Relaxed structures: amorphous SiO2/HfO2 with an oxide layer of 75% Bi and 25% Ge

Each slab has the added oxide between SiO2 below and HfO2 above. Learned potentials melted, quenched and relaxed it. DFT then relaxed only its middle, for up to 12 steps.

A slab (Bi6Ge2Hf24O109Si24), relaxed in r2SCAN:
165
Lattice="10.5 0 0 0 10.5 0 0 0 29" pbc="T T F"
O 1.223 1.496 5.041
O 0.797 4.043 5.034
O 8.543 4.627 5.01
O 10.306 6.548 5.032
O 3.434 2.932 5.325
O 5.775 4.204 5.271
O 0.224 9.252 5.37
Si 10.056 5 5.514
Si 1.808 2.898 5.65
Si 1.114 0.074 5.822
Si 7.151 4.893 5.834
O 6.842 6.506 5.866
O 2.092 7.518 5.862
Si 0.482 7.724 5.914
O 2.669 10.062 5.875
Si 4.738 3.371 6.228
O 4.549 8.046 6.172
Si 3.081 8.616 6.51
Si 5.918 7.465 6.803
O 5.706 2.26 6.998
O 10.038 4.964 7.145
O 0.391 0.531 7.19
O 1.788 3.089 7.287
O 7.397 4.171 7.281
O 6.677 8.809 7.285
O 8.363 1.619 7.375
O 4.088 4.281 7.424
O 0.072 7.45 7.489
Si 7.131 2.637 7.765
Si 9.507 0.617 7.998
O 1.87 5.605 8.149
O 5.611 6.534 8.095
O 2.691 8.867 8.075
O 8.942 9.605 8.102
Si 2.647 4.184 8.16
Si 0.286 5.98 8.17
Si 7.537 9.067 8.63
O 9.888 1.251 9.437
O 7.086 2.661 9.375
O 7.524 7.659 9.456
O 2.835 3.558 9.619
O 10.154 6.04 9.639
Si 6.329 6.544 9.554
Si 2.79 9.436 9.581
O 1.731 0.132 9.688
O 6.848 10.124 9.657
O 7.01 5.179 9.993
O 4.277 9.965 9.96
Si 0.551 0.869 10.483
Si 7.55 3.758 10.471
O 9.157 3.885 10.678
O 5.195 6.84 10.678
O 2.336 8.338 10.7
Si 5.667 10.134 10.781
Si 10.135 5.136 10.981
Si 2.158 3.44 11.076
O 1.213 2.13 11.221
O 1.154 4.696 11.263
O 5.773 1.005 11.612
O 10.343 10.41 11.592
O 6.943 3.314 11.888
O 5.816 8.969 11.91
O 3.308 3.524 12.172
Si 5.222 7.479 12.173
O 9.688 5.935 12.325
Si 2.404 8.479 12.313
Si 6.766 1.856 12.562
O 8.26 1.16 12.676
O 3.707 7.612 12.802
O 2.576 10.009 12.82
Si 9.376 0.006 12.877
O 1.111 7.909 13.098
O 6.009 6.558 13.225
O 8.729 9.101 13.366
Ge 0.25 6.455 13.627
O 6.211 2.092 14.048
O 10.357 0.302 14.208
Bi 2.997 3.959 14.181
O 1.624 2.435 14.297
O 1.46 5.412 14.294
Hf 1.974 0.514 14.402
O 9.746 6.967 14.956
O 3.767 1.052 15.174
Bi 6.776 6.696 15.156
Bi 9.396 9.065 15.357
Bi 7.435 1.932 15.727
O 7.352 10.311 15.677
O 5.302 8.143 15.805
Bi 3.199 7.762 15.871
O 2.008 9.61 15.98
O 5.827 5.117 16.086
Ge 3.978 1.945 16.612
O 5.664 2.349 16.849
O 3.083 3.404 16.954
Bi 6.054 9.688 17.408
O 3.499 8.36 17.838
O 7.8 8.559 17.874
O 3.587 0.843 17.981
O 7.637 3.447 18.085
Hf 5.914 4.696 18.07
O 7.578 5.923 18.142
O 0.402 0.613 18.189
O 7.74 0.721 18.173
O 0.385 3.385 18.159
O 3.938 5.672 18.17
O 0.498 5.865 18.18
O 0.386 8.616 18.155
Hf 2.128 4.561 18.417
Hf 2.056 9.786 18.401
Hf 9.271 4.573 18.626
Hf 9.265 9.842 18.671
O 5.467 3.152 19.422
O 5.674 8.309 19.429
Hf 7.382 2.021 19.641
Hf 3.982 7.165 19.61
Hf 7.408 7.275 19.649
Hf 0.474 1.994 19.677
O 2.364 3.087 19.747
Hf 0.487 7.23 19.708
Hf 4.027 1.804 19.79
O 2.228 8.38 19.918
O 9.2 3.114 20.019
O 9.177 8.374 20.037
O 2.2 0.548 20.125
O 2.198 5.823 20.13
O 5.771 5.847 20.058
O 9.256 0.624 20.211
O 5.73 0.708 20.162
O 9.255 5.852 20.172
O 0.463 1.755 21.81
O 3.969 1.751 21.804
O 7.475 1.752 21.805
O 0.473 7.007 21.818
O 3.979 7.006 21.81
O 7.473 7.005 21.814
O 0.47 4.481 22.008
O 3.973 4.478 21.995
O 7.473 4.477 22.004
O 0.468 9.726 22.01
O 3.969 9.726 22.003
O 7.473 9.724 22.006
Hf 2.219 0.344 22.293
Hf 5.722 0.34 22.287
Hf 9.219 0.344 22.294
Hf 2.224 5.597 22.294
Hf 5.723 5.595 22.292
Hf 9.221 5.596 22.3
Hf 0.469 3.008 23.394
Hf 3.971 3.008 23.386
Hf 7.47 3.004 23.391
Hf 0.47 8.26 23.404
Hf 3.972 8.257 23.397
Hf 7.471 8.256 23.4
O 2.219 1.716 23.761
O 5.722 1.712 23.756
O 9.217 1.713 23.767
O 2.224 4.157 23.816
O 5.718 4.154 23.817
O 9.219 4.155 23.824
O 2.229 6.965 23.769
O 5.722 6.962 23.77
O 9.22 6.964 23.776
O 2.22 9.408 23.824
O 5.721 9.406 23.82
O 9.219 9.408 23.828

A slab (Bi6Ge2Hf24O109Si24), relaxed in r2SCAN:
165
Lattice="10.5 0 0 0 10.5 0 0 0 30" pbc="T T F"
O 5.078 5.465 5.527
O 4.267 8.167 5.473
O 4.216 2.88 5.601
O 3.462 0.288 5.716
O 9.48 2.924 5.913
O 1.594 2.156 5.995
O 6.843 3.628 5.966
O 1.657 8.867 6.112
Si 5.261 3.991 6.227
Si 5.203 6.975 6.152
Si 3.259 9.254 6.223
O 10.28 0.239 6.348
Si 3.172 1.799 6.272
O 6.788 7.422 6.255
O 8.656 5.58 6.436
Si 0.085 1.847 6.545
Si 8.335 3.964 6.54
O 9.494 8.159 6.484
Si 0.212 9.227 6.836
Si 8.275 7.118 6.916
O 4.516 6.729 7.592
O 4.916 3.97 7.839
O 3.715 9.208 7.794
O 3.427 1.845 7.883
O 0.013 2.103 8.146
O 8.313 3.641 8.121
O 8.092 7.309 8.537
O 0.502 9.185 8.454
Si 3.869 7.798 8.592
Si 4.4 2.756 8.812
Si 9.313 2.744 9.014
O 2.362 7.375 9.02
O 5.733 1.923 9.207
O 8.363 1.566 9.584
Si 1.096 8.204 9.599
O 10.408 7.134 9.938
Si 8.78 7.168 10.027
O 4.73 7.598 9.962
O 9.647 3.879 10.085
O 3.728 3.076 10.245
Si 6.954 2.042 10.261
O 8.064 5.902 10.694
O 7.037 3.518 10.84
O 1.533 9.156 10.846
O 1.267 3.191 10.9
O 4.091 9.991 10.951
O 8.474 8.37 11.102
O 5.478 5.414 11.199
O 2.901 6.075 11.318
Si 4.414 6.62 11.272
Si 2.683 2.72 11.444
Si 10.365 3.655 11.489
Si 7 4.99 11.477
Si 2.643 10.069 11.625
O 7.075 1.14 11.652
O 2.365 1.162 11.693
Bi 5.803 9.223 11.917
O 9.471 10.436 12.215
O 9.466 2.51 12.255
O 0.113 4.948 12.4
Si 8.517 1.208 12.483
O 4.779 7.503 12.571
Si 9.037 8.893 12.57
O 2.962 3.612 12.81
O 7.379 4.979 13.04
Bi 1.963 5.558 13.106
O 2.699 9.535 13.18
O 10.162 8.037 13.306
O 7.732 9.033 13.562
O 5.238 10.012 13.886
O 8.11 1.236 14.062
O 3.299 1.308 14.274
Si 3.675 10.233 14.281
Si 8.004 5.012 14.552
O 9.298 4.114 14.757
Bi 10.121 2.155 15.077
O 8.255 6.522 15.076
Bi 3.856 3.067 15.163
Bi 7.244 10.17 15.351
O 1.915 4.224 15.528
O 6.781 4.322 15.457
Bi 10.02 7.58 15.455
O 0.704 0.135 15.746
O 3.393 9.716 15.822
O 8.838 9.084 16.432
O 8.414 1.92 16.515
Ge 2.166 0.305 16.565
O 5.547 2.124 16.591
Ge 7.017 3.041 16.61
O 2.937 1.918 16.843
Si 1.042 4.243 16.912
O 10.437 5.429 16.979
O 0.294 2.788 17.059
O 7.513 3.685 18.191
O 2.07 4.386 18.226
O 2.395 10.338 18.269
O 10.315 0.363 18.446
O 4.803 3.942 18.444
O 5.136 7.3 18.427
O 10.425 7.602 18.381
O 4.986 0.232 18.513
O 7.771 0.327 18.478
O 7.912 7.35 18.466
O 2.652 7.361 18.508
Hf 4.101 2.049 18.588
Hf 9.205 2.055 18.675
Hf 9.346 5.858 18.708
Hf 9.123 9.188 18.663
Hf 3.884 5.696 18.895
Hf 4 8.972 18.856
O 9.86 3.934 19.089
Hf 6.523 0.315 20.002
Hf 1.236 0.351 19.963
Hf 6.506 3.877 19.995
Hf 6.596 7.31 19.97
Hf 1.27 7.521 19.974
O 2.725 2.131 20.109
O 5.479 2.119 20.138
Hf 1.12 3.903 20.066
O 0.21 2.047 20.248
O 0.208 5.829 20.233
O 5.399 5.602 20.277
O 5.433 9.027 20.285
O 0.129 9.185 20.284
O 7.981 2.143 20.392
O 7.935 5.547 20.355
O 7.952 9.097 20.407
O 2.714 5.534 20.48
O 2.741 9.142 20.455
O 1.595 0.362 22.09
O 6.845 0.359 22.091
O 1.595 3.86 22.092
O 6.842 3.862 22.092
O 1.595 7.362 22.09
O 6.845 7.357 22.09
O 4.122 0.362 22.291
O 9.375 0.358 22.29
O 4.122 3.864 22.291
O 9.373 3.856 22.291
O 4.123 7.362 22.289
O 9.373 7.359 22.288
Hf 3.012 2.112 22.575
Hf 8.262 2.107 22.576
Hf 3.011 5.613 22.576
Hf 8.262 5.608 22.575
Hf 3.012 9.111 22.575
Hf 8.263 9.11 22.575
Hf 0.351 0.357 23.678
Hf 5.598 0.36 23.678
Hf 0.348 3.856 23.678
Hf 5.597 3.861 23.679
Hf 0.347 7.357 23.677
Hf 5.6 7.36 23.677
O 1.646 2.109 24.048
O 6.893 2.109 24.047
O 1.646 5.611 24.049
O 6.896 5.612 24.05
O 1.646 9.109 24.048
O 6.895 9.112 24.047
O 4.452 2.114 24.103
O 9.705 2.107 24.103
O 4.455 5.614 24.102
O 9.706 5.608 24.1
O 4.454 9.11 24.102
O 9.705 9.108 24.102

A slab (Bi6Ge2Hf24O109Si24), relaxed in r2SCAN:
165
Lattice="10.5 0 0 0 10.5 0 0 0 30" pbc="T T F"
O 6.141 0.869 5.452
O 5.346 5.989 5.631
O 4.824 8.987 5.573
O 8.602 1.873 5.739
O 6.362 3.542 5.679
O 3.577 0.885 6.073
Si 7.016 2.098 6.079
Si 4.957 0.007 6.181
O 0.947 1.643 6.213
O 10.083 3.88 6.202
Si 5.143 7.518 6.241
O 1.465 5.712 6.307
O 9.335 6.486 6.263
Si 9.977 2.309 6.548
Si 5.979 4.816 6.609
O 6.708 7.78 6.721
Si 10.425 5.354 6.759
Si 2.174 0.802 6.893
O 1.809 9.721 6.865
Si 7.979 6.825 7.139
O 3.753 7.246 7.104
O 7.331 5.355 7.328
Si 2.366 6.455 7.458
O 6.782 2.084 7.692
O 5.356 10.391 7.778
O 5.014 4.557 7.889
O 1.222 7.476 8.003
O 9.706 1.882 8.095
Si 1.21 9.049 8.213
O 10.347 5.186 8.374
Si 6.513 0.741 8.549
O 2.41 1.189 8.489
O 8.545 7.534 8.459
O 10.334 9.829 8.488
O 2.702 5.34 8.585
O 7.905 10.429 8.568
Si 9.359 0.531 8.929
Si 4.13 4.897 9.206
O 2.115 9.317 9.535
Si 2.452 0.362 9.916
Si 10.425 5.532 9.947
O 6.141 1.168 10.044
Si 8.277 7.339 10.007
O 4.563 6.194 10.139
O 6.699 7.567 10.197
O 4.049 3.714 10.325
O 0.837 6.815 10.313
O 8.907 5.901 10.416
O 9.361 0.905 10.492
O 3.854 0.192 10.651
O 0.531 4.281 10.789
O 9.008 8.511 10.829
O 1.374 0.861 11.023
Si 5.738 6.691 11.147
Si 5.221 0.749 11.29
Si 10.402 0.769 11.706
O 6.626 5.504 11.735
Si 3.98 3.376 11.952
Bi 1.659 7.589 11.991
O 4.817 2.011 12.184
Si 1.27 4.333 12.238
O 5.974 10.188 12.22
O 2.394 3.167 12.294
O 5.318 7.674 12.411
Si 9.27 8.568 12.421
O 10.227 9.884 12.536
O 2.055 5.687 12.63
O 10.072 1.831 12.846
O 10.237 7.38 12.918
O 7.923 3.417 12.991
O 4.599 4.371 13.051
O 7.829 8.565 13.167
Si 6.193 8.877 13.151
O 0.072 4.203 13.336
Si 9.381 3.095 13.57
Bi 6.526 4.832 13.674
O 5.822 9.096 14.684
O 9.295 2.983 15.176
Bi 0.038 5.93 15.421
O 10.24 8.065 15.852
O 3.631 2.035 16.051
O 6.369 3.273 16.168
Bi 7.784 9.817 16.209
Bi 4.064 10.288 16.175
O 1.547 10.386 16.177
Bi 0.849 1.898 16.595
O 1.637 5.142 16.55
O 6.112 0.486 16.703
O 8.918 5.293 16.667
O 9.205 0.977 16.807
Ge 0.936 8.857 16.843
Ge 4.763 3.097 16.89
Hf 8.296 3.211 16.966
O 2.312 7.86 17.151
O 4.396 4.702 17.587
O 10.016 3.526 18.134
Hf 2.436 5.975 18.158
O 0.038 9.248 18.306
O 4.267 9.912 18.281
O 4.689 2.197 18.446
O 7.652 9.724 18.411
O 7.416 4.401 18.508
O 7.66 1.843 18.621
O 7.522 6.95 18.557
O 4.223 6.997 18.634
O 0.71 1.393 18.661
O 0.5 6.539 18.673
Hf 9.2 5.64 18.815
Hf 5.911 0.477 18.881
Hf 5.828 5.803 18.926
Hf 9.394 0.421 18.98
O 2.281 4.21 19.433
Hf 0.558 3.007 19.996
Hf 3.892 8.498 20.035
Hf 3.9 3.093 20.122
Hf 0.624 8.207 20.088
Hf 7.59 8.328 20.114
O 2.188 9.441 20.112
Hf 7.501 3.163 20.181
O 5.822 9.481 20.246
O 5.617 4.292 20.255
O 9.299 4.304 20.359
O 9.301 9.522 20.415
O 9.35 1.758 20.543
O 2.346 6.963 20.47
O 9.238 6.977 20.508
O 5.859 1.72 20.577
O 2.328 1.952 20.624
O 5.935 6.949 20.585
O 0.564 2.902 22.212
O 4.058 2.904 22.21
O 7.566 2.901 22.208
O 0.563 8.151 22.206
O 4.058 8.154 22.206
O 7.566 8.152 22.204
O 0.567 0.375 22.401
O 4.066 0.379 22.4
O 7.567 0.377 22.402
O 0.569 5.624 22.402
O 4.066 5.628 22.401
O 7.568 5.626 22.396
Hf 2.316 1.496 22.694
Hf 5.817 1.494 22.692
Hf 9.318 1.493 22.694
Hf 2.316 6.745 22.693
Hf 5.818 6.743 22.688
Hf 9.319 6.743 22.689
Hf 0.567 4.158 23.795
Hf 4.066 4.161 23.793
Hf 7.568 4.16 23.789
Hf 0.566 9.407 23.791
Hf 4.066 9.41 23.791
Hf 7.567 9.406 23.789
O 2.317 0.06 24.22
O 5.816 0.058 24.219
O 9.317 0.056 24.221
O 2.315 2.869 24.166
O 5.816 2.869 24.16
O 9.317 2.866 24.164
O 2.319 5.311 24.223
O 5.819 5.309 24.216
O 9.316 5.309 24.218
O 2.314 8.118 24.162
O 5.816 8.117 24.156
O 9.316 8.115 24.159

A slab (Bi6Ge2Hf24O109Si24), relaxed in r2SCAN:
165
Lattice="10.5 0 0 0 10.5 0 0 0 30" pbc="T T F"
O 1.266 4.502 5.484
O 0.423 7.21 5.593
O 9.204 5.132 5.661
O 2.024 1.841 5.81
O 6.231 4.824 5.849
O 7.524 7.031 5.918
O 1.295 9.807 5.877
Si 0.225 5.643 6.049
O 9.134 9.117 6.032
O 6.347 9.361 5.999
O 3.734 3.728 6.193
Si 2.143 3.384 6.313
Si 7.704 5.474 6.255
Si 0.193 8.676 6.317
O 3.873 10.435 6.401
Si 2.305 0.413 6.543
Si 7.675 8.526 6.479
Si 4.957 4.532 6.877
Si 5.14 9.681 7.074
O 4.251 5.845 7.516
O 0.579 5.734 7.642
O 7.866 5.01 7.804
O 4.654 8.32 7.813
O 1.551 3.405 7.855
O 0.396 8.59 7.909
O 2.048 0.667 8.127
O 5.615 3.677 8.094
O 7.579 8.41 8.105
O 5.914 10.472 8.276
O 7.849 2.363 8.543
Si 7.139 3.821 8.623
Si 4.088 7.032 8.603
Si 1.022 4.642 8.767
O 10.265 1.102 8.983
O 2.556 7.418 8.954
Si 7.001 9.549 9.099
Si 1.189 8.236 9.257
Si 1.237 0.665 9.508
O 10.07 4.307 9.537
Si 8.825 1.506 9.563
O 8.054 0.098 9.769
O 4.951 6.482 9.821
O 2.059 5.065 9.917
O 6.965 4.523 10.078
O 1.321 9.629 10.063
O 6.291 8.818 10.333
O 0.547 7.146 10.364
O 1.843 1.602 10.678
Si 5.819 5.482 10.745
O 9.181 2.386 10.908
Si 9.614 3.981 11.09
Si 1.352 5.925 11.153
O 4.791 4.483 11.462
O 0.429 4.696 11.832
O 6.507 6.52 11.772
Si 6.382 8.142 11.813
O 8.516 4.425 12.195
O 2.353 6.428 12.274
O 7.8 8.661 12.418
Bi 4.739 0.288 12.61
O 5.015 8.618 12.559
Bi 1.685 2.201 12.677
O 3.812 2.655 13.007
Si 4.877 3.877 12.965
O 6.358 3.227 13.198
O 0.241 0.491 13.537
Si 7.889 3.696 13.522
O 2.7 0.391 13.586
O 8.792 2.423 13.933
O 4.655 5.069 14.022
Si 8.236 8.319 13.954
Bi 3.32 6.789 14.102
O 9.446 7.266 14.054
O 5.832 0.346 14.264
Si 1.4 10.231 14.39
O 7.896 4.771 14.733
O 6.838 7.987 14.718
O 8.617 9.704 14.742
O 1.8 8.726 14.805
Hf 9.361 1.074 15.247
O 2.001 5.49 15.278
Bi 9.765 5.891 15.572
Hf 6.588 9.759 15.728
O 0.835 0.189 15.905
Bi 6.265 5.331 16.255
O 7.719 0.774 16.446
O 4.756 10.12 16.631
O 4.217 4.302 16.695
Ge 2.5 4.529 16.656
O 9.664 2.381 16.782
O 1.815 2.927 16.753
O 8.215 6.606 16.802
O 3.481 7.924 16.919
O 0.462 7.421 16.983
Hf 1.728 8.929 16.954
O 6.665 3.298 17.143
O 6.253 8.269 17.346
Bi 4.747 2.26 17.542
Si 4.719 8.772 17.556
O 2.043 0.164 18.181
Hf 0.758 1.86 18.161
Hf 8.089 2.027 18.176
O 2.066 5.263 18.249
O 9.546 0.444 18.474
O 6.202 5.819 18.513
O 6.281 1.064 18.657
Hf 7.797 7.057 18.736
O 9.396 5.454 18.783
Hf 0.615 6.69 18.929
O 1.843 8.273 19.124
O 4.46 9.094 19.128
O 9.796 2.886 19.348
O 4.478 3.411 19.374
O 9.635 7.972 19.41
O 1.913 2.633 19.573
O 7.477 3.363 19.821
O 7.339 8.76 19.754
Hf 2.53 9.948 20.026
Ge 8.998 4.307 20.114
Hf 2.61 4.358 20.094
Hf 5.862 4.661 20.078
Hf 9.314 9.834 20.102
Hf 5.994 10.223 20.101
O 0.699 0.145 20.592
O 0.951 5.59 20.593
O 4.178 5.646 20.641
O 7.757 5.77 20.604
O 4.165 0.523 20.655
O 7.806 0.588 20.665
O 2.477 4.489 22.234
O 5.98 4.481 22.237
O 9.477 4.484 22.234
O 2.472 9.735 22.233
O 5.978 9.732 22.239
O 9.468 9.735 22.237
O 2.477 1.759 22.435
O 5.978 1.756 22.442
O 9.475 1.76 22.438
O 2.475 7.012 22.419
O 5.974 7.005 22.427
O 9.472 7.009 22.424
Hf 0.724 0.645 22.723
Hf 4.225 0.645 22.729
Hf 7.726 0.642 22.73
Hf 0.723 5.894 22.712
Hf 4.223 5.892 22.717
Hf 7.724 5.89 22.717
Hf 2.477 3.231 23.82
Hf 5.979 3.227 23.824
Hf 9.479 3.23 23.822
Hf 2.473 8.475 23.813
Hf 5.975 8.473 23.817
Hf 9.473 8.474 23.816
O 0.726 4.52 24.185
O 4.224 4.519 24.189
O 7.729 4.518 24.192
O 0.725 7.324 24.239
O 4.221 7.323 24.243
O 7.724 7.321 24.244
O 0.72 9.764 24.188
O 4.22 9.763 24.192
O 7.723 9.762 24.197
O 0.728 2.079 24.251
O 4.226 2.079 24.256
O 7.728 2.077 24.258

A slab (Bi6Ge2Hf24O109Si24), relaxed in r2SCAN:
165
Lattice="10.5 0 0 0 10.5 0 0 0 30" pbc="T T F"
O 4.432 2.27 5.456
O 1.666 3.479 5.573
O 6.175 0.134 5.742
O 9.395 3.806 5.8
O 7.003 2.709 5.874
O 8.606 9.774 6.125
Si 5.783 1.675 6.183
Si 3.135 2.977 6.189
O 7.207 5.324 6.416
O 6.801 7.912 6.398
O 0.163 8.031 6.448
Si 0.353 3.848 6.524
Si 7.929 3.869 6.527
Si 7.053 9.508 6.568
O 0.58 0.2 6.682
O 3.737 4.37 6.754
O 2.503 6.864 6.901
Si 10.016 9.482 6.865
O 0.433 5.36 7.141
O 2.725 1.775 7.195
Si 6.63 6.561 7.303
Si 0.928 6.899 7.354
Si 3.577 5.791 7.5
O 5.041 6.431 7.592
Si 1.262 1.297 7.684
O 0.365 2.667 7.671
O 5.627 1.62 7.818
O 8.175 3.65 8.113
O 6.676 9.743 8.141
O 9.646 9.429 8.433
O 7.392 6.573 8.748
Si 6.426 0.661 8.875
O 2.892 5.455 8.931
O 0.65 7.372 8.909
O 1.536 0.612 9.113
O 7.923 1.244 9.138
Si 8.045 2.849 9.503
Si 10.185 8.455 9.627
O 5.459 0.379 10.083
O 6.613 3.257 10.142
Si 7.603 6.908 10.299
Si 3.429 5.744 10.481
O 9.021 7.689 10.454
Si 1.639 0.018 10.577
O 3.875 7.322 10.63
O 9.156 2.923 10.676
O 4.841 4.954 10.711
O 0.483 9.377 10.722
O 3.113 9.932 10.685
O 6.447 7.827 10.901
O 7.507 5.515 11.125
Si 6.269 4.41 11.226
Si 4.51 0 11.281
O 1.515 1.196 11.715
O 2.375 5.4 11.665
Si 5.034 7.767 11.688
Bi 9.013 1.268 12.008
O 6.975 0.949 12.153
O 4.154 1.329 12.157
O 4.968 9.297 12.236
O 6.31 3.909 12.748
Si 2.67 1.313 12.897
O 4.865 6.836 12.993
Bi 6.216 2.056 13.741
Bi 2.42 6.159 13.69
O 2.762 2.677 13.752
O 2.555 10.473 13.755
O 8.462 2.215 13.901
Bi 9.073 5.561 13.94
O 0.045 7.172 14.129
O 7.553 6.87 14.274
O 1.224 4.609 14.556
O 0.487 1.977 14.655
Si 1.636 3.077 14.895
Bi 5.705 7.352 14.99
O 10.089 9.756 15.147
O 4.282 5.539 15.282
Hf 9.308 1.093 15.434
Si 0.203 8.253 15.368
O 1.84 8.336 15.575
O 4.757 10.166 15.603
O 7.245 0.692 15.845
Bi 2.614 10.318 15.843
O 8.875 4.84 15.907
O 2.348 2.885 16.361
Si 6.041 10.383 16.593
O 9.978 7.624 16.678
O 5.655 3.391 16.831
Ge 4.885 4.971 16.823
O 9.712 1.995 17.042
O 6.564 8.919 17.044
O 6.062 6.229 17.157
Si 9.026 4.934 17.461
O 5.523 0.69 17.936
O 10.491 4.614 18.15
O 3.827 4.847 18.234
Hf 2.658 2.603 18.304
O 8.069 3.824 18.298
O 8.408 6.212 18.341
O 2.939 0.593 18.354
O 4.224 7.727 18.408
Hf 6.316 2.525 18.515
Hf 9.916 7.815 18.621
Hf 6.277 7.733 18.66
O 7.909 1.235 18.765
O 0.291 9.53 18.776
O 1.292 6.925 18.911
O 0.949 1.949 19.043
Hf 9.555 2.401 18.967
O 4.423 2.561 19.327
O 8.179 8.645 19.294
Ge 2.844 7.645 19.413
Hf 4.387 0.282 19.87
O 5.849 9.322 19.918
O 2.346 3.883 20.041
Hf 1.184 0.191 20.068
O 6.274 3.967 20.064
Hf 0.779 5.149 20.073
Hf 4.277 4.542 20.218
Hf 7.934 5.167 20.156
O 2.741 9.197 20.215
Hf 7.685 10.36 20.188
O 9.63 3.917 20.449
O 6.368 6.515 20.423
O 9.723 6.549 20.55
O 9.676 0.932 20.567
O 6.169 1.232 20.608
O 2.976 6.327 20.614
O 2.795 1.244 20.75
O 0.975 0.02 22.241
O 4.476 0.024 22.241
O 7.982 0.02 22.242
O 0.973 5.27 22.242
O 4.472 5.272 22.24
O 7.982 5.271 22.242
O 0.974 2.548 22.437
O 7.971 2.548 22.439
O 4.471 2.551 22.434
O 0.971 7.798 22.441
O 4.47 7.8 22.438
O 7.968 7.797 22.44
Hf 2.722 1.437 22.725
Hf 6.22 1.438 22.726
Hf 9.723 1.435 22.725
Hf 2.72 6.687 22.727
Hf 6.219 6.687 22.728
Hf 9.72 6.685 22.728
Hf 0.974 4.021 23.826
Hf 4.471 4.022 23.825
Hf 7.975 4.022 23.826
Hf 0.972 9.272 23.827
Hf 4.471 9.273 23.826
Hf 7.972 9.271 23.827
O 2.721 0.067 24.197
O 6.223 0.067 24.196
O 9.723 0.065 24.199
O 9.723 2.876 24.249
O 2.721 5.318 24.199
O 6.223 5.316 24.197
O 9.724 5.316 24.201
O 2.724 2.876 24.251
O 6.219 2.877 24.25
O 2.722 8.127 24.252
O 6.217 8.126 24.254
O 9.719 8.125 24.251
